Relaxed surfaces of Pd5Pt3As16 (R-3)

Miller indices refer to the conventional cell with roughly a = 8.5 Å, c = 20.8 Å. A slab's termination, or an adsorbate's site, needn't be the most stable one. Unless it was free, the lattice is the bulk crystal's, which may come from another functional.

A (01-12) slab (32 As, 10 Pd and 6 Pt atoms), relaxed in r2SCAN with the first 24 atoms held:
48
Lattice="8.5153 0 0 0 8.5132 0 0 0 24.7126" pbc="T T F"
As 3.429 2.331 6.003
As 6.595 3.423 5.953
As 7.69 6.586 5.984
As 2.325 7.695 5.993
Pd 4.407 0.18 6.747
Pd 4.444 4.405 6.745
Pd 0.177 0.154 6.75
Pt 0.142 4.452 6.773
As 6.534 1.336 7.211
As 1.317 2.292 7.208
As 2.285 5.585 7.201
As 5.588 6.54 7.215
As 3.27 0 8.902
As 4.262 3.267 8.907
As 7.535 4.257 8.907
As 8.514 7.525 8.902
Pd 2.132 2.128 9.602
Pt 6.389 2.128 9.602
Pd 2.132 6.385 9.602
Pt 6.389 6.385 9.602
As 5.244 0 10.297
As 0.002 0.99 10.297
As 0.994 4.257 10.302
As 4.265 5.245 10.301
As 3.119 2.12 11.936
As 6.381 3.094 11.945
As 7.362 6.375 11.939
As 2.13 7.37 11.931
Pt 4.244 0.01 12.617
Pd 4.27 4.234 12.62
Pd 8.496 4.264 12.624
Pd 0.012 8.492 12.626
As 6.372 1.096 13.324
As 1.122 2.117 13.298
As 2.115 5.378 13.293
As 5.36 6.366 13.303
As 3.421 0.147 15.003
As 4.394 3.425 15.017
As 7.694 4.393 15.024
As 0.146 7.684 15.03
Pt 2.244 2.308 15.447
Pt 2.297 6.502 15.441
Pd 6.552 2.254 15.47
Pd 6.512 6.55 15.454
As 5.541 0.181 16.214
As 4.432 5.549 16.209
As 0.19 1.274 16.259
As 1.269 4.44 16.267

A (01-12) slab with H added as an adsorbate (32 As, 1 H, 10 Pd and 6 Pt atoms), relaxed in r2SCAN with the first 24 atoms held:
49
Lattice="0 8.5132 0 -8.5153 0 0 0 0 24.7126" pbc="T T F"
As -5.087 2.331 6.003
As -1.92 3.423 5.953
As -0.825 6.586 5.984
As -6.19 7.695 5.993
Pd -4.108 0.18 6.747
Pd -4.072 4.405 6.745
Pd -8.339 0.154 6.75
Pt -8.373 4.452 6.773
As -1.981 1.336 7.211
As -7.199 2.292 7.208
As -6.231 5.585 7.201
As -2.927 6.54 7.215
As -5.245 0 8.902
As -4.253 3.267 8.907
As -0.98 4.257 8.907
As -0.001 7.525 8.902
Pd -6.383 2.128 9.602
Pt -2.126 2.128 9.602
Pd -6.383 6.385 9.602
Pt -2.126 6.385 9.602
As -3.271 0 10.297
As -8.513 0.99 10.297
As -7.522 4.257 10.302
As -4.25 5.245 10.301
As -5.396 2.116 11.938
As -2.143 3.116 11.91
As -1.154 6.381 11.936
As -6.377 7.37 11.937
Pd -4.259 4.227 12.622
Pd -0.027 4.262 12.607
Pd -8.509 8.49 12.624
Pt -4.26 0.008 12.65
As -2.129 1.144 13.273
As -7.399 2.117 13.288
As -6.403 5.37 13.291
As -3.155 6.352 13.299
As -5.203 0.101 15.003
As -4.19 3.379 15.032
As -0.871 4.336 14.985
As -8.426 7.625 15.03
Pd -2.012 2.22 15.511
Pt -6.349 2.263 15.474
Pt -6.281 6.44 15.464
Pd -2.055 6.46 15.505
As -3.076 0.113 16.173
As -8.393 1.205 16.296
As -7.324 4.388 16.293
As -4.153 5.475 16.26
H -3.485 0.168 17.632

A (01-12) slab with H added as an adsorbate (32 As, 1 H, 10 Pd and 6 Pt atoms), relaxed in r2SCAN with the first 24 atoms held:
49
Lattice="0 8.5132 0 -8.5153 0 0 0 0 24.7126" pbc="T T F"
As -7.235 4.453 5.939
As -2.961 0.193 5.992
As -8.312 1.283 5.952
As -4.067 5.559 5.993
Pd -1.951 2.267 6.746
Pt -6.253 2.319 6.758
Pt -6.204 6.518 6.761
Pd -1.986 6.561 6.753
As -5.073 0.156 7.212
As -4.111 3.443 7.201
As -0.802 4.401 7.196
As -8.359 7.702 7.191
As -2.129 1.142 8.902
As -7.368 2.131 8.9
As -6.38 5.398 8.899
As -3.115 6.386 8.905
Pd -8.511 0 9.6
Pt -4.254 0 9.6
Pd -8.511 4.257 9.6
Pd -4.254 4.257 9.6
As -5.392 2.127 10.296
As -2.127 3.115 10.302
As -1.139 6.382 10.301
As -6.378 7.372 10.299
As -3.293 0.003 11.945
As -0.004 0.976 11.95
As -7.521 4.246 11.921
As -4.26 5.25 11.908
Pd -6.398 2.13 12.65
Pt -2.124 2.112 12.619
Pd -6.381 6.356 12.623
Pt -2.153 6.398 12.604
As -4.259 3.272 13.259
As -1.006 4.248 13.265
As -0.022 7.489 13.309
As -5.291 8.477 13.317
As -2.04 1.267 15.007
As -7.332 2.243 15.006
As -6.305 5.524 15.035
As -2.995 6.48 14.972
Pd -8.409 0.083 15.483
Pd -4.173 0.088 15.513
Pt -8.468 4.404 15.451
Pd -4.132 4.359 15.511
As -5.205 2.256 16.176
As -1.998 3.349 16.288
As -0.912 6.525 16.254
As -6.267 7.611 16.271
H -5.615 2.315 17.639

A (01-12) slab with H added as an adsorbate (32 As, 1 H, 10 Pd and 6 Pt atoms), relaxed in r2SCAN with the first 24 atoms held:
49
Lattice="0 8.5132 0 -8.5153 0 0 0 0 24.7126" pbc="T T F"
As -5.087 2.331 6.003
As -1.92 3.423 5.953
As -0.825 6.586 5.984
As -6.19 7.695 5.993
Pd -4.108 0.18 6.747
Pd -4.072 4.405 6.745
Pd -8.339 0.154 6.75
Pt -8.373 4.452 6.773
As -1.981 1.336 7.211
As -7.199 2.292 7.208
As -6.231 5.585 7.201
As -2.927 6.54 7.215
As -5.245 0 8.902
As -4.253 3.267 8.907
As -0.98 4.257 8.907
As -0.001 7.525 8.902
Pd -6.383 2.128 9.602
Pt -2.126 2.128 9.602
Pd -6.383 6.385 9.602
Pt -2.126 6.385 9.602
As -3.271 0 10.297
As -8.513 0.99 10.297
As -7.522 4.257 10.302
As -4.25 5.245 10.301
As -5.407 2.121 11.939
As -1.152 6.361 11.945
As -6.391 7.357 11.919
As -2.132 3.099 11.962
Pt -4.284 0.001 12.601
Pd -4.27 4.239 12.606
Pd 0 4.262 12.627
Pd -8.509 8.477 12.634
As -2.15 1.083 13.312
As -7.405 2.111 13.285
As -6.379 5.41 13.324
As -3.167 6.36 13.294
As -5.136 0.115 14.966
As -4.196 3.398 14.99
As -0.851 4.372 15.037
As -8.427 7.663 15.075
Pd -2.022 2.227 15.458
Pt -6.345 2.272 15.457
Pd -2.068 6.526 15.461
Pt -6.281 6.491 15.604
As -3.05 0.16 16.22
As -4.121 5.48 16.239
As -8.406 1.251 16.287
As -7.343 4.373 16.353
H -6.325 7.171 17.044

A (01-12) slab with S added as an adsorbate (32 As, 10 Pd, 6 Pt and 1 S atoms), relaxed in r2SCAN with the first 24 atoms held:
49
Lattice="0 8.5132 0 -8.5153 0 0 0 0 24.7126" pbc="T T F"
As -5.087 2.331 6.003
As -1.92 3.423 5.953
As -0.825 6.586 5.984
As -6.19 7.695 5.993
Pd -4.108 0.18 6.747
Pd -4.072 4.405 6.745
Pd -8.339 0.154 6.75
Pt -8.373 4.452 6.773
As -1.981 1.336 7.211
As -7.199 2.292 7.208
As -6.231 5.585 7.201
As -2.927 6.54 7.215
As -5.245 0 8.902
As -4.253 3.267 8.907
As -0.98 4.257 8.907
As -0.001 7.525 8.902
Pd -6.383 2.128 9.602
Pt -2.126 2.128 9.602
Pd -6.383 6.385 9.602
Pt -2.126 6.385 9.602
As -3.271 0 10.297
As -8.513 0.99 10.297
As -7.522 4.257 10.302
As -4.25 5.245 10.301
As -5.385 2.109 11.942
As -2.139 3.097 11.916
As -1.161 6.373 11.938
As -6.374 7.367 11.945
Pt -4.245 -0.001 12.641
Pd -4.249 4.228 12.624
Pd -0.035 4.258 12.616
Pd -8.511 8.483 12.611
As -2.113 1.135 13.312
As -7.406 2.113 13.27
As -6.401 5.362 13.282
As -3.145 6.348 13.322
As -5.2 0.126 14.974
As -4.163 3.388 15.024
As -0.862 4.321 15.018
As -8.394 7.626 15
Pt -6.337 2.278 15.436
Pt -6.246 6.448 15.446
Pd -2.029 2.189 15.54
Pd -2.014 6.455 15.531
As -3.086 0.098 16.193
As -8.348 1.194 16.272
As -7.293 4.4 16.281
As -4.124 5.475 16.264
S -3.044 1.509 17.797

A (01-12) slab with S added as an adsorbate (32 As, 10 Pd, 6 Pt and 1 S atoms), relaxed in r2SCAN with the first 24 atoms held:
49
Lattice="0 8.5132 0 -8.5153 0 0 0 0 24.7126" pbc="T T F"
As -7.235 4.453 5.939
As -2.961 0.193 5.992
As -8.312 1.283 5.952
As -4.067 5.559 5.993
Pd -1.951 2.267 6.746
Pt -6.253 2.319 6.758
Pt -6.204 6.518 6.761
Pd -1.986 6.561 6.753
As -5.073 0.156 7.212
As -4.111 3.443 7.201
As -0.802 4.401 7.196
As -8.359 7.702 7.191
As -2.129 1.142 8.902
As -7.368 2.131 8.9
As -6.38 5.398 8.899
As -3.115 6.386 8.905
Pd -8.511 0 9.6
Pt -4.254 0 9.6
Pd -8.511 4.257 9.6
Pd -4.254 4.257 9.6
As -5.392 2.127 10.296
As -2.127 3.115 10.302
As -1.139 6.382 10.301
As -6.378 7.372 10.299
As -7.513 4.242 11.891
As -4.252 5.224 11.944
As -3.286 0.007 11.957
As -0.011 0.987 11.954
Pd -6.405 2.127 12.624
Pt -2.118 2.138 12.649
Pd -6.374 6.347 12.609
Pt -2.148 6.393 12.598
As -4.282 3.239 13.326
As -0.96 4.281 13.271
As -0.018 7.482 13.291
As -5.297 8.486 13.304
As -1.992 1.203 14.986
As -7.245 2.241 15.014
As -6.312 5.531 15.003
As -2.996 6.514 14.969
Pd -8.361 0.077 15.46
Pd -4.168 0.143 15.462
Pt -8.444 4.376 15.496
Pd -4.177 4.392 15.539
As -2.013 3.315 16.208
As -0.908 6.551 16.229
As -6.228 7.631 16.24
As -5.163 2.284 16.251
S -0.524 3.426 17.77
